Relaxed surfaces of Ta3Ge (Cmcm)

Miller indices refer to the conventional cell with roughly a = 3.4 Å, b = 10.1 Å, c = 8.1 Å. A slab's termination, or an adsorbate's site, needn't be the most stable one. Unless it was free, the lattice is the bulk crystal's, which may come from another functional.

A (112) slab (10 Ge and 30 Ta atoms), relaxed in r2SCAN:
40
Lattice="5.2185 0 0 2.288 10.4446 0 0 0 26.3547" pbc="T T F"
Ge 2.468 4.123 7.272
Ta 2.805 1.632 8.06
Ta 4.057 6.076 8.139
Ta 5.147 3.492 8.231
Ge 2.824 8.462 8.224
Ta 0.181 0.598 8.279
Ta 5.4 9.132 8.317
Ta 1.39 6.273 8.697
Ta 2.815 4.227 10.044
Ge 1.245 2.191 10.091
Ta 3.904 10.124 10.533
Ta 3.894 1.509 10.683
Ta 4.27 7.132 10.666
Ta 6.624 8.901 10.704
Ta 5.332 4.407 11.148
Ge 1.76 6.416 11.26
Ge 0.08 0.18 12.595
Ta 1.662 2.247 12.63
Ta 3.118 5.061 13.127
Ta 2.759 8.122 13.104
Ta 5.031 9.987 13.227
Ta 5.39 6.926 13.251
Ta 4.199 2.356 13.725
Ge 5.78 4.423 13.76
Ge 6.389 8.632 15.095
Ta 0.529 0.197 15.207
Ta 1.966 3.094 15.672
Ta 1.525 6.147 15.651
Ta 3.879 7.916 15.688
Ta 4.244 4.924 15.822
Ta 3.046 0.376 16.31
Ge 4.616 2.413 16.264
Ta 6.759 8.775 17.658
Ta 2.749 5.916 18.038
Ta 0.714 1.111 18.124
Ta 5.68 4.005 18.076
Ge 5.325 6.587 18.131
Ta 4.091 8.972 18.216
Ta 3.056 2.972 18.295
Ge 3.392 0.48 19.083

A (130) slab (10 Ge and 30 Ta atoms), relaxed in r2SCAN:
40
Lattice="7.1493 0 0 0 8.1588 0 0 0 25.6284" pbc="T T F"
Ge 5.03 2.04 7.313
Ta 2.893 0.507 7.913
Ta 2.893 3.572 7.913
Ta 0.509 2.04 8.023
Ge 3.801 6.119 8.178
Ta 5.883 4.46 8.279
Ta 5.883 7.779 8.279
Ta 1.12 6.119 8.549
Ge 2.604 2.04 9.94
Ta 5.275 2.04 10.174
Ta 0.585 0.419 10.29
Ta 0.585 3.66 10.29
Ta 3.342 4.562 10.49
Ta 3.342 7.676 10.49
Ta 5.735 6.119 10.611
Ge 1.335 6.119 11.137
Ge 0.036 2.04 12.274
Ta 5.188 0.388 12.556
Ta 2.719 2.04 12.575
Ta 5.188 3.691 12.556
Ta 0.863 4.468 13.072
Ta 3.332 6.119 13.054
Ta 0.863 7.77 13.072
Ge 6.014 6.119 13.355
Ge 4.715 2.04 14.492
Ta 0.316 2.04 15.018
Ta 2.709 0.483 15.139
Ta 2.709 3.597 15.139
Ta 5.466 4.499 15.339
Ta 5.466 7.74 15.339
Ta 0.776 6.119 15.455
Ge 3.447 6.119 15.688
Ta 4.931 2.04 17.079
Ta 0.168 0.38 17.35
Ta 0.168 3.699 17.35
Ge 2.25 2.04 17.451
Ta 5.542 6.119 17.605
Ta 3.158 4.587 17.716
Ta 3.158 7.652 17.716
Ge 1.021 6.119 18.315

A (131) slab (10 Ge and 30 Ta atoms), relaxed in r2SCAN:
40
Lattice="7.1493 0 0 2.5051 8.4988 0 0 0 25.714" pbc="T T F"
Ta 5.814 2.639 7.695
Ge 3.657 4.164 7.901
Ge 5.082 8.291 8.089
Ta 8.159 4.197 8.262
Ta 2.954 6.701 8.281
Ta 5.769 5.712 8.493
Ta 7.696 8.314 8.788
Ta 0.542 1.254 9.11
Ta 3.345 1.996 9.496
Ta 5.728 3.37 10.236
Ta 3.353 5.055 10.541
Ta 7.734 5.954 10.499
Ge 1.361 3.343 10.647
Ge 2.589 7.643 10.625
Ta 5.26 7.6 10.877
Ta 5.202 0.583 11.429
Ta 0.828 1.259 12.04
Ta 3.301 2.763 12.507
Ta 5.179 5.289 12.714
Ge 7.201 6.938 12.843
Ge 5.999 2.729 12.871
Ta 8.021 4.377 13
Ta 2.75 6.903 13.207
Ta 5.223 8.408 13.674
Ta 5.493 0.585 14.285
Ta 0.791 2.066 14.837
Ge 3.462 2.023 15.089
Ge 4.69 6.324 15.067
Ta 5.466 3.713 15.215
Ta 2.698 4.611 15.173
Ta 7.472 6.296 15.478
Ta 2.706 7.671 16.217
Ta 5.509 8.413 16.604
Ta 5.504 1.352 16.926
Ta 7.431 3.955 17.221
Ta 3.097 2.965 17.433
Ta 5.041 5.469 17.452
Ge 0.969 1.375 17.625
Ge 2.394 5.503 17.813
Ta 7.386 7.027 18.019

A (001) slab (4 Ge and 12 Ta atoms), relaxed in r2SCAN with the first 5 atoms held:
16
Lattice="3.4554 0 0 1.7277 4.9242 0 0 0 29.5943" pbc="T T F"
Ta 3.455 1.371 12.362
Ge 1.728 2.449 13.986
Ta 3.455 4.545 13.986
Ta 3.455 1.371 15.609
Ta 1.728 3.553 16.442
Ta 3.455 1.276 7.62
Ta 1.728 3.485 8.189
Ta 1.728 0.393 9.798
Ge 3.455 2.504 9.917
Ta 1.728 3.571 11.522
Ta 1.728 0.384 18.148
Ge 3.455 2.445 18.052
Ta 1.728 3.542 19.643
Ta 3.455 1.457 20.572
Ta 3.455 4.488 21.715
Ge 1.728 2.543 22.309

A (110) slab (8 Ge and 24 Ta atoms), relaxed in r2SCAN:
32
Lattice="5.2185 0 0 0 8.1588 0 0 0 28.193" pbc="T T F"
Ta 4.356 2.04 7.793
Ge 1.788 2.04 8.069
Ta 2.929 4.312 9.014
Ta 2.929 7.926 9.014
Ta 0.246 0.475 9.711
Ta 0.246 3.604 9.711
Ge 1.17 6.119 9.756
Ta 3.043 2.04 10.713
Ta 3.918 6.119 10.997
Ge 0.567 2.04 11.725
Ta 1.637 4.546 11.995
Ta 1.637 7.692 11.995
Ta 4.203 0.386 12.928
Ta 4.203 3.693 12.928
Ge 0.05 6.119 13.314
Ta 2.013 2.04 13.985
Ta 2.704 6.119 14.208
Ge 4.667 2.04 14.879
Ta 0.514 4.466 15.265
Ta 0.514 7.773 15.265
Ta 3.08 0.467 16.198
Ta 3.08 3.612 16.198
Ge 4.15 6.119 16.468
Ta 0.799 2.04 17.196
Ta 1.674 6.119 17.48
Ge 3.547 2.04 18.437
Ta 4.471 4.554 18.482
Ta 4.471 7.684 18.482
Ta 1.788 0.233 19.179
Ta 1.788 3.846 19.179
Ge 2.929 6.119 20.124
Ta 0.361 6.119 20.4

A (021) slab (6 Ge and 18 Ta atoms), relaxed in r2SCAN:
24
Lattice="3.4554 0 0 1.7277 9.5296 0 0 0 26.0881" pbc="T T F"
Ge 1.728 5.584 7.621
Ta 3.455 0.358 7.726
Ta 3.455 7.56 7.844
Ta 1.728 2.754 8.126
Ta 3.455 4.679 9.423
Ta 1.728 0.117 9.872
Ge 3.455 2.058 9.92
Ta 1.728 7.028 10.147
Ta 1.728 3.213 11.584
Ge 3.455 8.099 12.042
Ta 3.455 0.541 12.146
Ta 3.456 5.458 12.281
Ta 1.728 7.265 13.807
Ta 3.456 2.652 13.942
Ge 1.728 4.623 14.047
Ta 3.455 9.509 14.504
Ta 3.456 5.695 15.941
Ge 3.455 1.134 16.168
Ta 1.728 3.076 16.216
Ta 1.728 8.043 16.665
Ta 1.728 0.438 17.962
Ta 1.728 5.162 18.244
Ta 3.456 2.834 18.362
Ge 3.456 7.138 18.467

A (111) slab (8 Ge and 24 Ta atoms), relaxed in r2SCAN:
32
Lattice="5.2185 0 0 1.144 8.7862 0 0 0 26.4771" pbc="T T F"
Ta 4.158 1.152 7.993
Ta 5.171 3.437 7.982
Ge 1.574 1.143 8.256
Ge 2.437 5.382 8.427
Ta 3.967 7.514 8.377
Ta 1.349 7.81 9.288
Ta 2.783 3.156 9.73
Ta 5.082 5.184 9.826
Ta 5.398 2.02 10.448
Ta 3.079 0.174 10.825
Ta 2.741 6.124 11.107
Ge 1.269 4.103 11.729
Ge 1.724 8.565 11.721
Ta 5.346 6.584 12.325
Ta 3.892 3.769 12.585
Ta 1.658 1.905 13.01
Ta 4.202 0.832 13.467
Ta 3.112 7.753 13.892
Ta 1.659 4.938 14.152
Ge 5.736 7.419 14.748
Ge 5.281 2.957 14.756
Ta 4.264 5.398 15.37
Ta 2.782 2.562 15.652
Ta 0.462 0.716 16.029
Ta 1.923 6.338 16.652
Ta 4.222 8.366 16.747
Ta 5.656 3.712 17.189
Ta 3.038 4.009 18.1
Ge 4.568 6.141 18.051
Ge 4.287 1.593 18.221
Ta 1.703 1.584 18.484
Ta 1.834 8.086 18.495

A (023) slab (10 Ge and 30 Ta atoms), relaxed in r2SCAN:
40
Lattice="3.4554 0 0 1.7277 16.8758 0 0 0 25.6253" pbc="T T F"
Ge 3.455 5.608 7.397
Ta 1.728 1.077 7.901
Ta 3.455 9.402 7.967
Ta 1.728 11.667 8.135
Ta 3.455 13.848 8.076
Ta 1.728 3.796 8.338
Ge 1.728 16 8.375
Ta 1.728 7.16 8.781
Ge 1.728 9.741 9.895
Ta 3.455 1.692 9.965
Ta 3.455 5.205 10.169
Ta 1.728 13.956 10.23
Ta 3.455 16.277 10.501
Ta 3.455 11.636 10.646
Ta 3.455 8.087 10.842
Ge 1.728 3.509 11.05
Ge 3.455 14.101 12.152
Ta 1.728 6.024 12.398
Ta 1.728 1.347 12.628
Ta 1.728 9.594 12.592
Ta 3.455 3.695 12.997
Ta 1.728 12.324 13.034
Ta 1.728 15.894 13.227
Ge 3.455 7.817 13.473
Ge 3.455 1.533 14.576
Ta 3.455 13.831 14.783
Ta 3.455 10.282 14.979
Ta 3.455 5.641 15.124
Ta 1.728 7.962 15.395
Ta 3.455 16.713 15.456
Ta 1.728 3.351 15.661
Ge 1.728 12.177 15.73
Ta 1.728 14.758 16.845
Ta 3.455 1.246 17.288
Ge 1.728 5.918 17.25
Ta 3.455 8.07 17.549
Ta 1.728 10.251 17.49
Ta 3.455 3.965 17.724
Ta 3.455 12.516 17.659
Ge 3.455 16.31 18.228

A (113) slab (10 Ge and 30 Ta atoms), relaxed in r2SCAN:
40
Lattice="5.2185 0 0 -1.7864 12.7376 0 0 0 24.4588" pbc="T T F"
Ge 3.636 5.805 7.847
Ta 3.411 10.199 7.79
Ge -0.053 12.148 7.777
Ta 4.239 0.296 7.886
Ta 1.317 2.008 8.141
Ta 3.969 3.208 8.129
Ta -0.167 7.94 8.574
Ta 0.994 5.068 8.805
Ta 1.257 10.397 9.519
Ta 2.418 7.606 9.575
Ta -1.591 12.205 10.132
Ta 2.748 0.704 10.211
Ge 2.363 3.27 10.186
Ge -1.277 9.654 10.204
Ta 3.934 5.274 10.52
Ta -0.204 2.5 10.699
Ta 0.195 7.816 11.483
Ta 1.295 5.138 11.763
Ge 2.872 7.163 12.151
Ta 2.377 9.728 12.241
Ta -0.089 10.958 12.218
Ge 1.202 0.785 12.308
Ta 2.78 2.81 12.696
Ta 3.879 0.132 12.976
Ta 4.279 5.448 13.759
Ta 0.14 2.674 13.938
Ta 1.327 7.244 14.248
Ge 1.711 4.678 14.272
Ta 3.879 8.481 14.327
Ge 3.565 11.032 14.255
Ta 1.657 0.342 14.884
Ta 1.031 10.289 14.94
Ta 3.08 2.88 15.654
Ta 4.242 0.008 15.885
Ta 0.105 4.74 16.33
Ta 2.758 5.94 16.317
Ge 0.438 2.143 16.611
Ta -0.165 7.652 16.573
Ge 2.341 8.538 16.682
Ta -1.123 10.486 16.669
